Relaxed surfaces of CsBe6Si9P15 (Cm)

Miller indices refer to the conventional cell with roughly a = 86.2 Å, b = 3.6 Å, c = 7.3 Å, beta = 92.4°. A slab's termination, or an adsorbate's site, needn't be the most stable one. Unless it was free, the lattice is the bulk crystal's, which may come from another functional.

A (51-1) slab (48 Be, 8 Cs, 120 P and 72 Si atoms), relaxed in r2SCAN+rVV10 with the first 90 atoms held:
248
Lattice="8.1212 0 0 2.5217 43.6572 0 0 0 28.9911" pbc="T T F"
P 2.451 0.84 12.212
Si 7.351 14.982 12.28
P 9.827 34.187 12.315
Si 4.084 4.66 12.385
P 6.56 23.707 12.446
P 3.29 13.609 12.511
Si 3.339 38.006 12.488
P 8.145 3.311 12.612
Si 8.179 27.693 12.584
P 5.012 17.859 12.657
P 7.399 36.656 12.715
Be 1.657 7.307 12.756
Si 8.996 16.495 12.848
P 4.05 26.331 12.779
Be 9.033 40.652 12.859
P 5.717 6.129 12.954
P 2.496 20.472 12.989
Be 5.766 30.347 12.961
Si 7.351 9.949 13.128
P 4.972 39.475 13.057
P 1.706 29.151 13.163
Si 6.606 43.296 13.231
Si 3.337 32.984 13.333
P 3.29 8.602 13.355
Be 4.926 12.597 13.5
P 2.545 41.946 13.458
Be 1.657 2.285 13.602
P 7.402 31.634 13.562
P 0.861 11.419 13.696
Be 9.033 35.631 13.705
P 5.717 1.107 13.8
Si 5.766 25.28 13.814
Si 2.496 15.227 13.872
P 4.972 34.45 13.903
Si 7.351 4.929 13.973
P 6.557 13.892 14.097
Cs 1.704 23.805 14.062
Si 6.605 38.274 14.076
P 3.29 3.578 14.2
P 8.101 18.112 14.159
Si 3.353 27.963 14.186
Be 4.923 7.574 14.344
P 2.545 36.924 14.304
Si 4.117 16.76 14.424
P 7.483 26.612 14.448
Be 4.178 40.92 14.447
P 0.863 6.397 14.543
Cs 5.764 20.909 14.549
Be 9.033 30.601 14.552
P 8.239 39.742 14.646
Si 2.496 10.22 14.715
P 4.972 29.445 14.746
Si 1.702 19.432 14.797
Si 9.872 43.563 14.819
P 6.556 8.866 14.943
Si 6.607 33.252 14.923
P 5.812 42.213 15.046
Be 8.188 12.863 15.086
P 2.543 31.901 15.148
Be 4.923 2.552 15.19
P 4.131 11.687 15.286
Be 4.178 35.896 15.293
P 0.863 1.374 15.388
Si 5.762 15.516 15.457
P 8.239 34.722 15.491
Si 2.496 5.195 15.561
P 4.972 24.242 15.622
P 1.702 14.144 15.688
Si 9.872 38.541 15.665
P 6.556 3.846 15.789
P 3.423 18.394 15.833
Si 6.591 28.228 15.761
Be 8.19 7.842 15.933
P 5.811 37.191 15.892
Si 7.408 17.03 16.025
P 2.462 26.866 15.956
Be 7.445 41.187 16.036
P 4.129 6.664 16.13
Be 4.178 30.882 16.138
P 9.03 21.007 16.166
P 3.384 40.01 16.234
Si 5.762 10.483 16.304
P 8.239 29.685 16.339
Si 2.496 0.174 16.407
P 1.702 9.137 16.531
Si 9.87 33.519 16.509
P 9.078 42.481 16.634
Be 3.337 13.131 16.676
P 5.814 32.169 16.739
Be 8.19 2.819 16.778
Cs 8.983 19.555 7.943
P 3.142 4.455 8.204
P 2.326 37.76 8.267
P 5.849 30.987 8.546
P 7.623 27.764 8.581
P 1.144 7.296 8.772
P 7.474 10.632 8.789
Si 8.14 14.875 8.817
P 4.288 0.32 8.889
Si 5.46 9.879 8.928
Be 4.346 29.74 8.859
P 8.603 40.667 8.871
P 3.539 33.746 8.976
Be 3.904 11.489 9.124
P 4.944 13.255 9.113
Si 9.668 32.949 9.146
Si 4.803 43.217 9.061
Be 0.778 1.194 9.172
Si 5.057 4.509 9.245
Si 4.362 17.272 9.173
P 8.331 23.163 9.337
Be 8.133 34.562 9.266
P 1.839 3.028 9.402
P 6.641 16.859 9.356
P 6.199 26.237 9.433
Si 4.175 37.979 9.388
Be 3.095 6.539 9.517
P 9.178 36.367 9.506
Si 2.319 15.908 9.596
Be 2.396 39.86 9.619
P 7.726 5.976 9.712
P 4.153 19.414 9.669
Be 7.267 29.806 9.726
P 7.008 39.333 9.739
Si 9.394 27.349 9.79
Si 0.737 9.242 9.911
P 3.229 28.477 10.002
Si 5.019 32.411 10.045
Si 8.21 42.596 10.016
P 4.844 8.009 10.078
Cs 3.772 23.233 10.073
Be 6.458 12.12 10.225
P 4.144 41.375 10.193
P 9.04 31.108 10.333
Be 3.281 1.712 10.402
P 7.354 0.522 10.537
P 2.397 10.783 10.453
Be 2.497 35.075 10.506
Si 3.952 14.555 10.594
Si 7.484 24.635 10.629
P 6.632 33.939 10.683
Si 0.884 4.477 10.84
P 8.109 13.512 10.773
Si 8.244 37.849 10.929
P 4.882 3.05 11.003
P 1.543 17.534 10.994
Si 5.054 27.415 11.041
Be 6.521 7.083 11.146
P 4.108 36.417 11.082
Be 5.829 40.419 11.226
Si 5.594 16.167 11.255
Cs 7.344 20.347 11.277
P 2.514 5.885 11.443
Be 2.52 30.105 11.392
Si 4.051 9.633 11.517
P 9.155 25.973 11.453
P 9.896 39.23 11.546
P 6.577 28.98 11.592
Si 3.344 42.977 11.631
Si 3.232 18.852 11.656
P 8.117 8.342 11.827
Be 1.616 12.349 11.819
Si 8.198 32.691 11.767
P 4.178 31.406 11.934
P 7.398 41.712 11.92
Be 6.538 2.01 11.955
P 5.713 11.137 12.078
Be 5.773 35.399 12.067
P 7.361 11.97 16.924
Be 7.434 36.159 16.866
P 4.084 1.652 17.032
Si 4.205 25.857 16.957
Si 5.766 5.449 17.149
Si 0.976 15.75 17.054
P 6.396 18.668 17.168
P 3.384 34.933 17.219
P 1.742 4.086 17.318
P 5.033 14.481 17.28
Si 5.025 38.794 17.253
Si 1.697 28.463 17.366
P 9.127 37.421 17.418
Be 3.31 8.116 17.528
Cs 8.089 24.224 17.466
Si 2.664 17.189 17.65
Be 2.558 41.46 17.63
P 5.891 27.207 17.654
Be 7.44 31.171 17.732
P 7.431 6.866 17.788
Si 8.136 19.912 17.847
P 3.297 29.949 17.851
P 6.688 40.212 17.886
Si 0.75 10.63 17.953
Si 5.574 0.293 18.056
P 4.953 9.437 18.162
Si 4.965 33.572 18.204
Be 6.635 13.484 18.343
P 4.183 42.794 18.256
Be 3.305 3.149 18.448
P 9.156 32.49 18.441
P 2.378 12.12 18.454
P 7.159 1.817 18.554
Cs 3.707 21.223 18.605
Be 2.577 36.492 18.563
P 6.475 35.17 18.655
Si 0.96 5.571 18.767
Si 4.391 16.052 18.788
P 3.228 25.044 18.824
Si 8.352 38.92 18.865
P 4.98 4.504 19.05
Si 4.338 11.402 19.047
P 8.424 14.737 18.962
P 1.347 18.433 19.027
Si 4.874 28.78 18.958
Si 0.998 1.085 19.145
Be 6.64 8.416 19.052
Si 6.113 17.684 19.156
Be 2.838 31.47 19.205
P 4.255 37.854 19.158
Be 5.837 41.718 19.182
P 8.833 27.762 19.313
Si 8.43 34.447 19.285
P 2.613 7.055 19.355
P 6.282 30.494 19.441
Be 2.148 13.889 19.499
P 7.267 21.152 19.46
P 10.001 40.409 19.455
Be 6.829 3.586 19.585
Si 2.8 26.989 19.739
Be 6.109 36.937 19.685
Be 1.398 8.557 19.931
P 8.033 9.865 19.89
Si 8.082 16.785 19.87
Si 4.775 6.606 19.968
P 4.758 32.168 20.026
Be 8.767 41.892 20.038
P 7.261 43.179 19.991
P 5.42 12.936 20.139
Si 4.048 39.962 20.071
P 2.058 2.625 20.25
Si 8.506 29.915 20.277
P 9.46 36.002 20.386
P 0.48 4.223 20.515
P 3.889 14.565 20.461
P 7.87 37.589 20.63
P 6.705 19.415 20.66
Cs 6.307 25.308 20.87
P 4.169 28.129 20.95
Si 8.796 18.495 21.356

A (511) slab (48 Be, 8 Cs, 120 P and 72 Si atoms), relaxed in r2SCAN+rVV10 with the first 120 atoms held:
248
Lattice="8.1212 0 0 2.341 43.9525 0 0 0 30.729" pbc="T T F"
P 2.541 3.757 12.443
Si 0.908 7.584 12.408
P 3.294 32.097 12.52
Si 9.782 35.92 12.484
P 0.114 0.928 12.683
Be 6.602 4.927 12.684
Si 1.702 16.793 12.658
P 8.99 29.266 12.761
Be 7.354 33.264 12.76
Si 7.408 14.11 12.935
Si 4.174 2.27 12.959
Cs 5.764 18.26 12.961
Si 4.925 30.608 13.035
P 8.149 42.397 12.994
P 6.56 26.797 13.074
P 4.969 11.232 13.159
P 3.423 15.451 13.249
P 5.721 39.568 13.235
Be 4.088 43.566 13.235
P 4.05 23.956 13.27
Be 2.5 27.945 13.31
Si 0.907 12.558 13.431
P 2.543 8.746 13.47
P 3.294 37.083 13.546
Si 9.782 40.909 13.511
Cs 1.704 21.136 13.553
Si 8.179 25.296 13.58
P 8.235 5.918 13.71
Be 6.599 9.915 13.709
P 8.987 34.255 13.786
Be 7.355 38.254 13.786
Si 5.766 22.601 13.855
P 5.808 3.433 14.021
Si 4.174 7.256 13.985
P 6.56 31.769 14.097
Si 4.927 35.596 14.062
P 3.38 0.604 14.261
Be 1.746 4.602 14.261
P 4.131 28.942 14.336
Be 2.5 32.942 14.338
Si 7.441 1.944 14.537
Si 2.528 13.787 14.5
P 9.03 17.767 14.503
P 1.706 26.446 14.646
Si 8.195 30.283 14.614
P 3.294 42.072 14.572
P 8.235 10.891 14.733
P 6.513 15.144 14.741
P 8.988 39.243 14.812
Be 7.354 43.242 14.812
P 7.483 23.614 14.928
Be 5.766 27.634 14.89
P 5.806 8.422 15.046
Si 4.174 12.255 15.013
P 6.56 36.76 15.123
Si 4.927 40.584 15.088
P 4.972 20.98 15.165
Si 3.353 24.969 15.171
P 3.38 5.591 15.287
Be 1.749 9.59 15.289
P 4.133 33.93 15.364
Be 2.5 37.929 15.364
P 0.953 3.108 15.598
Si 7.441 6.935 15.563
Si 8.193 35.271 15.639
P 1.706 31.448 15.675
P 6.647 0.279 15.838
Be 5.014 4.278 15.839
Si 8.235 16.144 15.813
P 7.402 28.617 15.916
Be 5.766 32.615 15.915
Si 2.586 1.621 16.114
Si 5.82 13.461 16.09
Cs 4.176 17.611 16.116
P 6.56 41.748 16.149
P 4.972 26.148 16.229
Si 3.337 29.959 16.19
P 3.38 10.583 16.314
P 1.835 14.802 16.404
P 2.462 23.307 16.425
P 4.133 38.919 16.39
Be 2.5 42.917 16.39
Be 9.033 27.296 16.465
P 0.955 8.097 16.625
Si 7.441 11.909 16.586
Cs 8.237 20.487 16.708
Si 6.591 24.647 16.735
P 9.827 36.434 16.701
Si 8.194 40.26 16.666
P 6.647 5.269 16.865
Be 5.011 9.266 16.864
P 7.399 33.606 16.941
Be 5.766 37.605 16.941
Si 4.178 21.952 17.01
Si 2.586 6.607 17.14
P 4.22 2.784 17.176
Si 3.339 34.947 17.217
P 4.972 31.12 17.252
Be 8.28 3.953 17.416
P 4.133 43.908 17.416
P 2.543 28.293 17.491
Be 9.033 32.293 17.493
Si 5.853 1.295 17.692
Si 0.94 13.138 17.655
P 7.441 17.118 17.658
P 9.827 41.423 17.727
P 8.239 25.797 17.801
Si 6.607 29.634 17.769
P 6.647 10.242 17.888
P 4.925 14.495 17.896
Be 4.178 26.985 18.045
P 7.4 38.594 17.967
Be 5.766 42.593 17.967
P 5.895 22.965 18.083
P 4.218 7.773 18.201
Si 2.586 11.606 18.168
Si 3.339 39.935 18.243
P 3.383 20.331 18.32
Si 1.765 24.32 18.326
P 4.972 36.111 18.278
P 3.809 18.438 7.811
Si 3.849 16.178 8.039
P 2.846 11.807 8.419
P 1.584 16.092 8.388
P 1.274 10.203 8.618
Si 6.707 13.924 8.646
Cs 7.116 18.388 8.745
P 6.18 6.492 8.959
P 4.598 4.89 9.177
Be 4.607 11.117 9.362
Si 2.552 17.787 9.43
P 1.363 1.207 9.495
Cs 3.21 21.868 9.533
Si 2.341 8.643 9.648
P 5.231 15.436 9.709
P 10.23 43.557 9.712
Be 7.949 5.801 9.839
Si 8.708 14.605 9.786
P 6.444 11.996 9.915
P 5.455 24.948 9.901
P 6.93 39.863 10.022
Si 2.025 25.507 10.135
Si 5.669 3.321 10.186
Si 2.294 13.076 10.228
P 5.342 38.248 10.249
P 4.283 9.315 10.337
P 7.657 21.459 10.332
Be 3.118 0.494 10.378
P 1.69 6.646 10.454
Be 8.133 10.637 10.462
P 1.998 34.574 10.63
Si 6.977 23.521 10.659
Si 3.168 41.972 10.721
Si 5.799 7.728 10.826
P 8.536 32.927 10.84
P 7.604 4.03 10.868
Be 4.536 28.356 10.894
Be 8.702 39.18 10.896
P 4.973 1.348 11.004
Be 3.37 5.287 11.059
P 5.789 29.907 11.069
Si 4.009 14.338 11.264
Si 6.376 36.64 11.256
Si 1.002 2.451 11.369
P 5.097 42.683 11.422
P 2.488 18.494 11.451
P 3.206 26.958 11.528
Be 3.761 33.853 11.49
P 2.45 40.003 11.542
P 1.62 11.492 11.631
P 8.079 15.809 11.595
P 8.834 24.47 11.617
Be 9 43.933 11.603
P 5.971 21.798 11.738
P 7.395 9.036 11.783
Si 5.721 12.881 11.849
Si 9.538 31.266 11.826
Si 6.604 41.093 11.916
Si 4.958 25.568 11.956
P 8.282 37.443 11.953
Be 7.09 28.568 12.051
P 5.673 34.665 12.097
P 4.934 6.208 12.189
Be 3.32 10.239 12.151
Be 4.137 38.625 12.157
P 1.732 4.981 18.46
Be 8.372 8.974 18.523
P 2.521 33.29 18.523
Be 9.004 37.278 18.531
P 7.501 2.435 18.745
Si 5.821 6.209 18.805
Si 4.737 12.444 18.769
P 8.2 30.827 18.841
Si 6.607 34.599 18.784
Si 6.687 15.441 18.957
P 5.825 27.981 18.993
P 7.343 43.605 19.002
Be 3.444 3.709 19.105
Be 4.133 31.955 19.09
Si 1.72 29.313 19.322
P 4.987 41.073 19.298
Si 0.972 0.879 19.36
P 3.317 25.482 19.378
P 2.478 38.288 19.549
Be 2.704 8.409 19.565
P 1.685 10.192 19.629
P 7.995 13.621 19.579
Si 1.167 6.775 19.737
Be 7.335 26.64 19.681
Be 9.048 42.337 19.654
Cs 2.377 16.079 19.755
Si 2.998 21.87 19.788
P 7.285 7.549 19.895
Si 6.636 11.643 19.874
Si 4.996 24.074 19.895
P 8.233 35.753 19.857
Si 6.577 39.516 19.912
P 9.197 22.936 19.995
Be 6.011 3.046 20.135
P 5.725 32.975 20.107
P 4.946 4.785 20.221
Cs 6.591 19.743 20.185
Be 4.186 37.024 20.201
Si 4.443 1.436 20.287
P 3.38 30.389 20.43
P 2.437 2.202 20.455
Si 9.83 34.209 20.467
P 8.984 27.693 20.666
Be 3.501 41.672 20.696
Be 7.424 31.712 20.768
Si 10.05 40.067 20.843
P 2.43 43.406 20.768
Si 5.038 28.847 20.909
P 8.044 40.835 21.007
P 6.161 25.518 21.226
Be 2.598 26.483 21.174
Be 6.75 36.361 21.251
P 5.685 38.096 21.32
P 4.435 22.312 21.38
Si 5.177 34.761 21.395
P 3.172 35.527 21.565
Si 1.8 24.398 21.655
Be 1.908 31.044 21.824
P 8.953 32.767 21.872
P 4.575 26.915 21.99
Si 8.438 29.469 21.961
P 6.407 30.178 22.118
P 3.43 23.539 22.819

A (71-2) slab (60 Be, 10 Cs, 150 P and 90 Si atoms), relaxed in r2SCAN+rVV10 with the first 112 atoms held:
310
Lattice="10.2297 0 0 0.1108 43.7298 0 0 0 28.843" pbc="T T F"
P 4.398 39.331 12.206
P 9.513 39.332 12.206
Si 3.027 2.188 12.331
Si 8.142 2.187 12.331
P 6.854 23.823 12.307
P 1.871 23.846 12.436
P 4.322 8.759 12.457
P 9.44 8.759 12.46
P 2.993 15.393 12.504
Si 0.546 30.427 12.496
Si 5.658 30.427 12.494
P 8.248 15.417 12.641
P 1.841 36.998 12.622
P 6.956 36.998 12.622
Cs 4.361 21.172 12.845
P 9.477 21.342 12.815
Be 0.58 43.412 12.778
Be 5.695 43.412 12.778
P 1.766 6.077 12.937
P 6.881 6.08 12.936
Be 3.102 27.914 12.943
Be 8.217 27.928 12.94
Si 0.505 12.673 13.059
Si 5.62 12.651 13.063
P 4.399 34.318 13.101
P 9.513 34.318 13.1
Si 3.138 40.904 13.225
Si 8.253 40.904 13.225
P 4.324 3.745 13.353
P 9.438 3.745 13.352
Si 0.533 25.411 13.378
Si 5.671 25.415 13.4
Be 3.061 10.158 13.506
Be 8.18 10.159 13.51
P 1.841 31.986 13.516
P 6.956 31.982 13.517
Si 4.36 16.807 13.621
Be 0.58 38.398 13.672
Be 5.695 38.398 13.672
P 1.766 1.065 13.83
P 6.881 1.064 13.83
Si 8.217 22.869 13.842
Si 0.505 7.648 13.955
Si 5.62 7.652 13.955
P 4.397 29.303 13.992
P 9.515 29.304 13.996
Si 1.812 14.275 14.082
Si 6.907 14.271 14.063
Si 3.138 35.89 14.119
Si 8.252 35.89 14.119
P 4.434 42.46 14.246
P 9.549 42.461 14.246
Be 3.063 5.145 14.402
Be 8.177 5.144 14.401
P 1.841 26.958 14.412
P 6.956 26.985 14.407
P 4.359 11.527 14.562
P 9.474 11.543 14.56
P 3.099 18.336 14.648
Cs 8.215 18.506 14.618
Be 0.58 33.385 14.565
Be 5.695 33.383 14.566
P 1.877 39.78 14.724
P 6.992 39.78 14.724
Si 0.505 2.637 14.849
Si 5.62 2.636 14.849
P 4.332 24.272 14.825
P 1.8 9.207 14.974
P 6.919 9.208 14.978
P 0.471 15.842 15.022
P 9.579 24.295 14.953
Si 3.136 30.876 15.011
Si 8.254 30.876 15.014
P 4.434 37.447 15.14
P 9.549 37.446 15.14
P 5.726 15.866 15.158
Be 3.063 0.131 15.295
Be 8.178 0.131 15.295
P 6.955 21.79 15.333
Cs 1.84 21.621 15.362
P 4.36 6.529 15.454
P 9.474 6.525 15.454
Be 0.58 28.363 15.46
Be 5.695 28.377 15.458
Si 3.098 13.1 15.581
Si 8.214 13.122 15.577
P 1.877 34.766 15.618
P 6.991 34.766 15.617
Si 0.616 41.352 15.742
Si 5.731 41.353 15.742
P 1.802 4.193 15.87
P 6.917 4.193 15.87
Si 3.149 25.864 15.917
Si 8.241 25.86 15.895
Be 0.54 10.607 16.024
Be 5.658 10.607 16.027
P 4.434 32.431 16.034
P 9.549 32.435 16.033
Si 1.838 17.256 16.139
Be 3.174 38.847 16.189
Be 8.288 38.846 16.189
P 4.359 1.513 16.348
P 9.474 1.514 16.348
Si 5.695 23.318 16.36
Si 3.099 8.101 16.472
Si 8.214 8.097 16.473
P 1.875 29.752 16.51
P 6.994 29.752 16.513
Si 4.385 14.72 16.581
Si 9.52 14.724 16.6
Si 0.616 36.339 16.636
Si 5.731 36.338 16.636
P 3.829 2.34 8.413
P 8.941 2.337 8.411
Si 5.21 25.291 8.391
P 1.316 30.564 8.592
P 6.437 30.56 8.597
P 2.257 0.758 8.722
P 7.371 0.754 8.725
Si 1.063 12.565 8.721
Si 3.689 39.614 8.835
Si 8.803 39.614 8.836
Si 6.867 13.461 8.893
P 4.881 28.985 8.926
P 9.998 28.961 8.89
Be 8.83 9.145 9.014
Be 3.603 9.15 9.043
Si 2.566 35.46 9.046
Si 7.682 35.465 9.046
Be 5.166 37.953 9.015
Be 10.282 37.954 9.015
Si 8.509 15.113 9.135
Cs 3.194 17.243 9.064
Si 0.025 7.422 9.165
Si 5.134 7.503 9.22
Si 2.533 22.656 9.162
Si 1.032 24.376 9.161
P 4.445 41.614 9.178
P 9.56 41.614 9.178
P 7.046 26.161 9.279
P 2.026 26.277 9.328
P 4.449 10.953 9.358
P 9.635 10.99 9.491
Be 3.283 3.946 9.642
Be 8.382 3.935 9.642
P 8.062 17.185 9.562
P 0.37 14.549 9.7
P 9.333 23.489 9.743
P 1.763 38.942 9.692
P 6.877 38.942 9.692
Si 0.487 1.757 9.775
Si 5.599 1.752 9.777
P 4.517 23.506 9.796
Be 0.749 32.161 9.824
Be 5.868 32.168 9.818
P 7.031 8.4 9.944
Si 3.088 29.988 9.947
Si 8.22 29.952 9.938
P 1.874 8.341 9.959
P 5.435 14.806 10.02
Cs 7.223 20.649 9.961
P 4.359 36.366 10.06
P 9.475 36.368 10.062
P 1.728 20.938 10.221
Be 3.163 43.079 10.202
Be 8.28 43.078 10.204
P 4.366 5.697 10.378
P 9.453 5.683 10.373
Si 2.812 12.114 10.356
Be 0.589 27.591 10.385
Be 5.704 27.556 10.364
Si 8.03 12.202 10.491
P 1.857 33.865 10.528
P 6.977 33.867 10.527
Si 0.566 40.566 10.739
Si 5.681 40.567 10.739
P 1.684 3.371 10.883
P 6.793 3.364 10.887
Be 5.478 9.768 10.887
Si 3.126 25.006 10.886
Si 8.145 25.066 10.891
Be 0.433 9.731 10.983
P 4.287 31.592 11.048
P 9.395 31.574 11.05
Si 6.717 16.32 11.128
Be 3.107 37.926 11.136
Be 8.222 37.927 11.137
P 4.37 0.623 11.342
P 9.488 0.626 11.342
Si 0.446 22.44 11.316
Si 3.041 7.165 11.484
Si 8.152 7.175 11.475
Si 4.172 13.706 11.508
Si 9.369 13.801 11.507
P 6.987 28.849 11.511
P 1.883 28.863 11.522
Si 0.568 35.388 11.619
Si 5.683 35.387 11.618
P 1.908 42.088 11.711
P 7.023 42.088 11.711
Be 0.465 4.74 11.91
Be 5.583 4.739 11.917
Cs 0.573 17.955 11.903
P 4.434 26.576 11.894
P 9.529 26.573 11.857
P 6.861 11.064 12.033
P 1.766 11.069 12.076
P 5.525 17.926 12.083
Be 3.091 32.974 12.083
Be 8.207 32.966 12.082
P 4.412 27.482 16.826
P 1.9 42.896 16.826
P 7.015 42.898 16.828
Be 0.501 5.562 16.893
Be 5.609 5.56 16.883
P 9.548 27.369 16.962
P 1.874 11.922 17.094
P 6.984 11.987 17.099
P 1.794 24.581 17.095
Be 8.23 33.846 17.088
Be 3.123 33.854 17.086
Cs 5.437 19.12 17.179
P 4.486 40.266 17.206
P 9.601 40.266 17.206
Si 3.109 3.084 17.335
Si 8.221 3.08 17.33
P 0.591 18.729 17.307
P 4.425 9.679 17.466
P 9.533 9.701 17.469
P 6.995 24.796 17.503
Si 0.595 31.241 17.59
Si 5.67 31.251 17.575
P 1.763 37.919 17.645
P 6.876 37.92 17.644
P 8.12 16.006 17.723
P 3.208 16.288 17.732
Be 0.424 0.526 17.878
Be 5.537 0.53 17.883
P 1.699 6.961 17.906
P 6.805 6.955 17.893
Be 3.258 28.888 17.916
Si 0.657 13.487 18.116
Si 5.751 13.582 18.132
P 4.557 22.418 18.132
Be 8.317 28.776 18.077
P 4.334 35.401 18.123
P 9.441 35.4 18.12
Cs 9.065 21.84 18.182
Si 0.695 26.108 18.264
Si 3.28 41.808 18.312
Si 8.395 41.808 18.313
Si 5.675 26.493 18.372
P 9.425 4.642 18.475
P 4.319 4.655 18.481
P 1.73 32.983 18.519
P 6.842 32.96 18.527
Be 3.11 10.929 18.613
Be 8.274 11.07 18.601
Si 9.554 17.475 18.641
Be 0.537 39.322 18.739
Be 5.653 39.324 18.738
P 1.679 2.141 18.826
P 6.797 2.153 18.833
Si 3.15 24.021 18.763
Si 5.601 8.527 19.026
Si 0.515 8.556 19.023
P 4.306 30.389 19.117
Si 1.951 15.07 19.236
P 9.713 30.136 19.175
Si 2.963 36.852 19.201
Si 8.076 36.851 19.2
Be 8.186 6.197 19.276
Be 3.15 6.275 19.251
P 2.294 27.379 19.274
Be 3.119 0.874 19.531
Be 8.24 0.882 19.528
P 4.379 12.539 19.514
Be 0.521 34.388 19.496
Be 5.635 34.375 19.498
P 4.599 43.18 19.487
P 9.715 43.182 19.485
Si 1.101 4.25 19.613
Si 6.251 4.282 19.585
P 9.468 12.67 19.633
P 7.128 27.652 19.589
Be 5.767 29.108 19.556
Si 8.693 14.748 19.706
Si 6.381 15.372 19.687
Be 1.087 29.003 19.664
P 2.298 40.233 19.659
P 7.414 40.233 19.66
P 8.043 18.736 19.795
P 3.915 25.913 19.874
Si 3.399 33.758 19.905
Si 8.524 33.754 19.903
P 7.424 9.542 19.985
P 10.26 24.798 20.021
P 3.889 38.812 19.951
P 9.003 38.81 19.951
P 2.276 9.549 20.095
P 6.348 17.571 20.233
P 8.903 7.934 20.32
Si 4.059 14.538 20.323
P 0.225 16.191 20.315
P 1.572 23.429 20.309
P 3.82 7.944 20.391
Cs 2.733 18.857 20.391
P 7.15 35.416 20.648
P 2.029 35.427 20.651
Cs 6.86 24.518 21.266
